Relaxed structures from a DFT study of B on C's site at the 30° Shockley partial in C (Fd-3m)

They can include metastable forms and reference structures, such as a clean host or a free molecule. Learned potentials proposed many of the starting structures, and made any amorphous part.

The defect in the dipole's cell (BC575, charge +1, net moment 0.9 μB), relaxed in r2SCAN:
576
Lattice="13.4648 -12.3769 0.6472 12.7765 12.3769 -0.4994 0 0 10.0687" pbc="T T T"
C 7.856 5.917 -0.176
C 10.813 3.852 -0.057
C 16.621 4.382 -0.075
C 12.255 5.91 -0.055
C 16.61 5.914 -0.087
C 9.327 6.429 -0.111
C 13.71 6.421 -0.051
C 18.055 6.433 -0.13
C 9.339 7.982 -0.095
C 9.402 1.783 -0.023
C 13.777 1.8 0.014
C 10.849 2.309 -0.016
C 15.213 2.319 -0.008
C 15.181 3.86 -0.043
C 12.267 4.367 -0.045
C 13.717 7.962 -0.037
C 10.814 8.486 -0.047
C 15.168 8.471 -0.046
C 10.853 10.031 0.002
C 15.191 10.011 -0.01
C 12.326 10.545 0.027
C 8.116 -0.291 0.134
C 12.4 -0.261 0.087
C 9.509 0.238 0.078
C 13.834 0.256 0.069
C 8.142 -1.853 0.207
C 16.838 -1.794 0.182
C 18.379 -4.367 0.313
C 6.736 -3.94 0.311
C 6.734 -2.453 0.302
C 5.279 -4.427 0.372
C 19.853 -3.836 0.385
C 19.846 -2.265 0.368
C 3.849 -1.859 0.465
C 21.37 -1.773 0.596
C 3.883 -0.281 0.558
C 2.502 0.251 0.621
C 2.628 1.815 0.742
C 25.875 -0.263 0.757
C 24.455 0.267 0.791
C 4.128 2.316 0.804
C 21.497 -0.217 0.86
C 4.161 3.863 0.866
C 21.666 2.392 0.991
C 21.682 3.916 1.008
C 5.643 4.357 0.979
C 7.121 6.443 1.046
C 20.225 1.915 1.119
C 8.607 3.843 1.139
C 18.784 4.424 1.116
C 18.779 5.939 1.11
C 6.024 -0.435 1.201
C 7.182 1.745 1.156
C 8.638 2.295 1.188
C 17.372 2.343 1.21
C 13.003 3.855 1.225
C 17.349 3.882 1.175
C 10.07 4.364 1.179
C 14.449 4.37 1.215
C 10.061 5.913 1.166
C 14.437 5.909 1.204
C 11.525 6.424 1.197
C 15.884 6.423 1.184
C 11.537 7.969 1.214
C 15.887 7.956 1.193
C 12.999 8.479 1.231
C 14.573 -0.257 1.343
C 18.879 -0.21 1.335
C 11.66 0.251 1.336
C 15.998 0.265 1.32
C 11.594 1.795 1.268
C 15.945 1.811 1.256
C 13.037 2.313 1.261
C 13.034 10.023 1.273
C 14.49 10.537 1.275
C 11.749 -10.541 1.381
C 13.206 -10.028 1.384
C 13.24 -8.484 1.43
C 14.702 -7.976 1.447
C 13.236 -3.86 1.445
C 13.201 -2.318 1.412
C 10.289 -1.815 1.42
C 14.643 -1.802 1.406
C 10.228 -0.271 1.362
C 7.346 0.203 1.352
C 10.351 -7.957 1.47
C 10.354 -6.424 1.481
C 14.713 -6.43 1.468
C 11.802 -5.912 1.462
C 16.177 -5.921 1.5
C 11.789 -4.374 1.453
C 16.168 -4.373 1.491
C 8.887 -3.88 1.497
C 17.631 -3.853 1.532
C 8.861 -2.343 1.465
C 17.597 -2.305 1.488
C 6.007 -1.908 1.55
C 19.054 -1.755 1.521
C 20.204 0.436 1.459
C 19.118 -6.454 1.622
C 7.456 -5.931 1.56
C 7.45 -4.413 1.556
C 20.595 -4.368 1.688
C 4.556 -3.915 1.656
C 4.57 -2.391 1.67
C 22.077 -3.871 1.796
C 4.735 0.214 1.793
C 22.109 -2.323 1.851
C 23.611 -1.821 1.913
C 1.783 -0.271 1.86
C 0.365 0.258 1.895
C 23.737 -0.256 2.029
C 22.354 0.278 2.089
C 4.864 1.765 2.06
C 22.39 1.857 2.191
C 6.385 2.247 2.304
C 6.384 3.823 2.288
C 20.96 4.428 2.291
C 7.856 5.917 2.341
C 19.504 2.455 2.365
C 19.502 3.944 2.356
C 7.858 4.353 2.358
C 16.621 4.384 2.443
C 16.61 5.917 2.432
C 9.327 6.429 2.406
C 18.055 6.438 2.389
C 9.34 7.982 2.422
C 18.121 0.286 2.548
C 9.394 1.782 2.498
C 13.778 1.801 2.533
C 18.095 1.851 2.467
C 10.846 2.307 2.503
C 15.213 2.321 2.51
C 10.811 3.851 2.461
C 15.181 3.861 2.475
C 12.266 4.366 2.473
C 12.255 5.91 2.462
C 13.71 6.422 2.467
C 13.719 7.964 2.48
C 10.814 8.486 2.472
C 15.173 8.474 2.471
C 10.853 10.03 2.52
C 15.204 10.016 2.505
C 12.324 10.545 2.546
C 13.913 -10.55 2.629
C 12.405 -0.26 2.606
C 16.727 -0.244 2.601
C 9.469 0.24 2.609
C 13.837 0.256 2.588
C 11.049 -10.014 2.667
C 15.385 -10.036 2.654
C 11.072 -8.474 2.707
C 15.424 -8.492 2.707
C 12.522 -7.966 2.699
C 12.529 -6.425 2.716
C 13.984 -5.915 2.721
C 9.618 -4.384 2.743
C 13.972 -4.373 2.713
C 11.058 -3.864 2.712
C 15.426 -3.859 2.727
C 11.026 -2.324 2.68
C 15.389 -2.316 2.69
C 8.119 -1.834 2.729
C 12.462 -1.805 2.659
C 16.835 -1.79 2.698
C 8.024 -0.3 2.662
C 16.899 -7.99 2.757
C 8.184 -6.433 2.795
C 16.912 -6.437 2.777
C 9.629 -5.916 2.752
C 18.383 -5.927 2.844
C 18.382 -4.363 2.829
C 6.716 -3.896 2.833
C 6.7 -2.352 2.824
C 5.275 -4.416 2.892
C 19.858 -3.835 2.897
C 19.861 -2.265 2.878
C 3.884 -1.858 2.981
C 21.398 -1.782 3.1
C 3.988 -0.301 3.063
C 2.549 0.246 3.121
C 20.271 0.432 3.18
C 25.871 -0.263 3.282
C 21.59 -0.224 3.303
C 24.456 0.266 3.315
C 2.639 1.811 3.254
C 4.133 2.309 3.317
C 4.164 3.86 3.38
C 20.258 1.909 3.537
C 21.682 2.398 3.485
C 21.689 3.919 3.518
C 5.644 4.356 3.495
C 18.786 4.421 3.636
C 18.781 5.937 3.63
C 7.121 6.444 3.563
C 7.16 1.738 3.683
C 8.631 2.289 3.708
C 17.375 2.343 3.728
C 8.603 3.84 3.658
C 13.003 3.855 3.743
C 17.35 3.882 3.695
C 10.069 4.362 3.696
C 14.449 4.37 3.733
C 10.061 5.911 3.683
C 14.436 5.908 3.722
C 11.525 6.423 3.715
C 15.883 6.422 3.703
C 11.537 7.968 3.731
C 15.885 7.954 3.713
C 13 8.479 3.748
C 18.969 -0.205 3.773
C 11.663 0.252 3.847
C 16.005 0.266 3.842
C 11.596 1.796 3.785
C 15.949 1.811 3.776
C 13.038 2.313 3.778
C 13.035 10.023 3.788
C 14.493 10.537 3.789
C 11.75 -10.541 3.9
C 13.206 -10.027 3.903
C 13.24 -8.483 3.947
C 13.202 -2.317 3.93
C 10.291 -1.815 3.932
C 14.645 -1.801 3.925
C 10.235 -0.269 3.871
C 14.577 -0.256 3.865
C 7.27 0.202 3.937
C 10.354 -7.955 3.984
C 14.702 -7.974 3.965
C 10.356 -6.423 3.997
C 14.714 -6.429 3.985
C 11.803 -5.911 3.979
C 16.179 -5.918 4.017
C 11.79 -4.373 3.971
C 16.171 -4.369 4.007
C 8.888 -3.881 4.008
C 13.237 -3.859 3.962
C 17.637 -3.847 4.047
C 8.863 -2.343 3.977
C 17.61 -2.295 4
C 19.081 -1.745 4.024
C 19.119 -6.453 4.138
C 7.457 -5.933 4.069
C 7.45 -4.414 4.063
C 20.595 -4.366 4.205
C 4.551 -3.918 4.179
C 4.56 -2.398 4.208
C 5.982 -1.904 4.16
C 22.077 -3.871 4.313
C 22.11 -2.322 4.368
C 23.605 -1.819 4.433
C 1.793 -0.272 4.367
C 4.657 0.22 4.377
C 0.373 0.258 4.403
C 5.969 -0.432 4.524
C 23.708 -0.252 4.554
C 22.289 0.29 4.594
C 4.842 1.775 4.589
C 22.368 1.855 4.703
C 6.377 2.259 4.825
C 6.381 3.826 4.806
C 20.964 4.421 4.804
C 19.536 2.376 4.86
C 19.521 3.906 4.862
C 7.857 4.355 4.875
C 7.856 5.918 4.858
C 16.61 5.914 4.949
C 9.327 6.429 4.923
C 18.055 6.433 4.907
C 9.34 7.981 4.939
C 18.213 0.3 5.044
C 9.402 1.783 5.012
C 18.123 1.835 4.976
C 10.849 2.31 5.019
C 15.216 2.319 5.028
C 10.813 3.852 4.978
C 15.182 3.86 4.993
C 12.267 4.367 4.991
C 16.622 4.382 4.961
C 12.255 5.91 4.98
C 13.71 6.421 4.984
C 13.717 7.962 4.998
C 10.815 8.486 4.988
C 15.168 8.471 4.989
C 10.854 10.031 5.037
C 15.19 10.011 5.025
C 13.916 -10.55 5.144
C 12.402 -0.261 5.124
C 16.774 -0.244 5.105
C 9.509 0.238 5.113
C 13.837 0.256 5.107
C 13.779 1.8 5.05
C 12.326 10.545 5.062
C 11.041 -10.018 5.184
C 15.388 -10.038 5.169
C 11.068 -8.476 5.224
C 15.425 -8.493 5.222
C 12.521 -7.967 5.216
C 12.53 -6.425 5.233
C 13.985 -5.914 5.238
C 13.974 -4.371 5.23
C 11.057 -3.863 5.229
C 15.43 -3.857 5.244
C 11.024 -2.323 5.198
C 15.397 -2.312 5.205
C 8.142 -1.852 5.241
C 12.462 -1.805 5.177
C 16.851 -1.787 5.212
C 8.116 -0.291 5.169
C 16.9 -7.991 5.273
C 8.183 -6.432 5.31
C 16.913 -6.437 5.293
C 9.629 -5.916 5.269
C 9.616 -4.383 5.26
C 18.383 -4.362 5.345
C 6.736 -3.94 5.346
C 6.733 -2.453 5.337
C 18.383 -5.926 5.36
C 5.279 -4.427 5.409
C 19.856 -3.833 5.414
C 19.861 -2.259 5.396
C 3.849 -1.859 5.501
C 21.382 -1.781 5.616
C 3.883 -0.281 5.593
C 2.501 0.251 5.657
C 25.876 -0.263 5.794
C 21.526 -0.227 5.817
C 24.456 0.266 5.826
C 2.627 1.815 5.777
C 4.128 2.316 5.839
C 4.161 3.863 5.9
C 21.677 2.392 6.012
C 21.686 3.914 6.037
C 5.643 4.357 6.013
C 20.251 1.898 6.11
C 18.792 4.409 6.146
C 18.784 5.931 6.142
C 7.12 6.444 6.08
C 6.024 -0.435 6.236
C 20.252 0.431 6.154
C 7.182 1.745 6.19
C 8.638 2.295 6.223
C 17.386 2.337 6.243
C 8.606 3.843 6.174
C 17.356 3.876 6.209
C 10.07 4.365 6.213
C 10.061 5.913 6.201
C 14.437 5.908 6.239
C 11.525 6.424 6.232
C 15.885 6.422 6.22
C 11.536 7.97 6.249
C 15.887 7.955 6.228
C 11.595 1.795 6.303
C 15.958 1.809 6.29
C 13.039 2.312 6.296
C 13.004 3.854 6.26
C 14.45 4.369 6.25
C 12.998 8.479 6.266
C 13.032 10.023 6.308
C 14.489 10.537 6.311
C 11.748 -10.541 6.416
C 13.205 -10.028 6.419
C 13.204 -2.317 6.446
C 14.65 -1.8 6.44
C 10.228 -0.271 6.397
C 14.588 -0.257 6.376
C 18.953 -0.214 6.366
C 7.346 0.203 6.387
C 11.661 0.251 6.371
C 16.026 0.266 6.352
C 13.24 -8.484 6.464
C 10.353 -7.957 6.502
C 14.702 -7.975 6.482
C 10.356 -6.424 6.514
C 14.714 -6.429 6.502
C 11.803 -5.912 6.496
C 16.179 -5.92 6.534
C 11.791 -4.373 6.487
C 16.172 -4.37 6.524
C 8.887 -3.881 6.531
C 13.238 -3.859 6.479
C 8.861 -2.343 6.5
C 17.61 -2.298 6.52
C 10.289 -1.815 6.454
C 7.458 -5.934 6.594
C 7.45 -4.415 6.59
C 17.636 -3.849 6.565
C 6.007 -1.908 6.584
C 19.077 -1.754 6.557
C 19.118 -6.453 6.656
C 20.594 -4.366 6.722
C 4.556 -3.916 6.691
C 4.57 -2.392 6.705
C 22.077 -3.872 6.828
C 4.735 0.214 6.828
C 22.109 -2.327 6.882
C 23.606 -1.82 6.947
C 1.78 -0.271 6.896
C 0.361 0.258 6.931
C 23.721 -0.253 7.059
C 22.324 0.286 7.113
C 4.863 1.765 7.094
C 22.377 1.856 7.226
C 6.384 2.247 7.339
C 6.384 3.823 7.322
C 20.963 4.422 7.324
C 19.52 2.416 7.4
C 19.513 3.921 7.385
C 7.857 4.354 7.392
C 7.855 5.918 7.376
C 9.326 6.43 7.441
C 18.058 6.432 7.423
C 9.394 1.782 7.532
C 18.116 1.841 7.504
C 10.846 2.307 7.537
C 15.219 2.318 7.544
C 10.811 3.851 7.495
C 15.185 3.859 7.509
C 12.266 4.366 7.507
C 16.626 4.38 7.477
C 12.255 5.91 7.497
C 16.612 5.914 7.465
C 13.71 6.422 7.501
C 9.337 7.985 7.458
C 13.719 7.964 7.514
C 10.812 8.488 7.507
C 15.173 8.473 7.505
C 15.203 10.016 7.54
C 12.409 -0.261 7.638
C 16.763 -0.245 7.636
C 9.469 0.24 7.643
C 13.844 0.256 7.62
C 18.183 0.293 7.596
C 13.782 1.8 7.566
C 10.848 10.034 7.556
C 12.32 10.546 7.582
C 13.911 -10.55 7.664
C 11.042 -10.016 7.702
C 15.384 -10.037 7.689
C 11.069 -8.474 7.741
C 15.423 -8.493 7.741
C 12.521 -7.967 7.733
C 12.529 -6.425 7.75
C 13.973 -4.372 7.747
C 11.059 -3.864 7.746
C 11.027 -2.324 7.714
C 15.396 -2.314 7.723
C 12.464 -1.805 7.692
C 16.848 -1.792 7.733
C 8.024 -0.3 7.697
C 16.898 -7.99 7.791
C 8.184 -6.436 7.828
C 16.911 -6.438 7.811
C 9.63 -5.917 7.786
C 13.984 -5.915 7.755
C 9.618 -4.385 7.777
C 15.429 -3.858 7.761
C 8.119 -1.834 7.763
C 18.382 -5.927 7.878
C 5.276 -4.419 7.926
C 18.381 -4.365 7.864
C 6.717 -3.898 7.867
C 19.855 -3.836 7.933
C 6.7 -2.352 7.858
C 19.857 -2.268 7.92
C 3.884 -1.859 8.015
C 21.392 -1.79 8.129
C 3.988 -0.301 8.097
C 2.548 0.246 8.156
C 21.563 -0.255 8.302
C 25.86 -0.263 8.318
C 2.639 1.811 8.288
C 24.436 0.268 8.352
C 4.133 2.309 8.351
C 4.163 3.86 8.414
C 21.674 2.409 8.532
C 5.644 4.356 8.529
B 20.243 0.427 8.573
C 20.251 1.94 8.628
C 21.691 3.923 8.555
C 7.12 6.444 8.598
C 7.16 1.738 8.717
C 8.631 2.289 8.742
C 8.603 3.84 8.692
C 17.353 3.876 8.729
C 10.068 4.363 8.73
C 18.79 4.409 8.671
C 10.06 5.912 8.718
C 18.783 5.931 8.662
C 11.525 6.424 8.749
C 15.884 6.421 8.736
C 15.886 7.953 8.746
C 11.596 1.795 8.818
C 15.953 1.809 8.809
C 13.039 2.312 8.811
C 17.381 2.338 8.766
C 13.004 3.854 8.776
C 14.45 4.369 8.766
C 14.437 5.908 8.755
C 11.536 7.969 8.765
C 12.999 8.479 8.782
C 13.034 10.023 8.822
C 14.492 10.537 8.823
C 11.741 -10.541 8.937
C 13.201 -10.028 8.938
C 10.235 -0.27 8.904
C 14.581 -0.257 8.895
C 18.928 -0.244 8.926
C 11.664 0.251 8.879
C 16.013 0.264 8.875
C 13.237 -8.484 8.982
C 10.354 -7.952 9.02
C 14.7 -7.975 8.999
C 10.357 -6.422 9.032
C 14.713 -6.431 9.019
C 11.803 -5.911 9.013
C 11.79 -4.373 9.005
C 16.168 -4.374 9.042
C 8.888 -3.882 9.042
C 13.237 -3.859 8.996
C 8.863 -2.344 9.011
C 13.203 -2.317 8.963
C 17.602 -2.312 9.041
C 10.291 -1.815 8.966
C 14.646 -1.801 8.958
C 7.27 0.202 8.971
C 7.457 -5.936 9.103
C 16.176 -5.922 9.051
C 7.45 -4.416 9.097
C 17.63 -3.856 9.084
C 19.062 -1.77 9.082
C 19.118 -6.454 9.173
C 20.592 -4.366 9.242
C 4.552 -3.919 9.212
C 4.561 -2.399 9.241
C 5.982 -1.905 9.194
C 22.073 -3.868 9.352
C 22.102 -2.316 9.407
C 1.791 -0.272 9.4
C 4.657 0.22 9.41
C 0.369 0.258 9.436
C 23.595 -1.816 9.471
C 5.969 -0.432 9.558
C 23.685 -0.251 9.597
C 4.842 1.775 9.623
C 22.247 0.302 9.656
C 22.357 1.861 9.748
C 6.381 3.826 9.84
C 20.961 4.422 9.845
C 6.377 2.259 9.859
C 19.523 2.385 9.931
C 19.513 3.912 9.915
C 7.857 4.354 9.91
C 18.11 1.833 10.022
C 18.167 0.284 10.119
C 13.915 -10.551 10.177
C 11.035 -10.018 10.223
C 15.387 -10.038 10.203
C 11.024 -2.323 10.232
C 15.39 -2.316 10.24
C 12.461 -1.805 10.21
C 16.747 -0.247 10.155
C 11.066 -8.475 10.26
C 15.424 -8.494 10.256
C 12.519 -7.968 10.251
C 16.899 -7.992 10.307
C 8.181 -6.432 10.347
C 12.528 -6.426 10.267
C 16.911 -6.439 10.328
C 9.628 -5.916 10.304
C 13.983 -5.916 10.272
C 9.615 -4.383 10.295
C 13.972 -4.373 10.265
C 11.057 -3.863 10.264
C 15.426 -3.86 10.278
C 18.382 -5.929 10.396
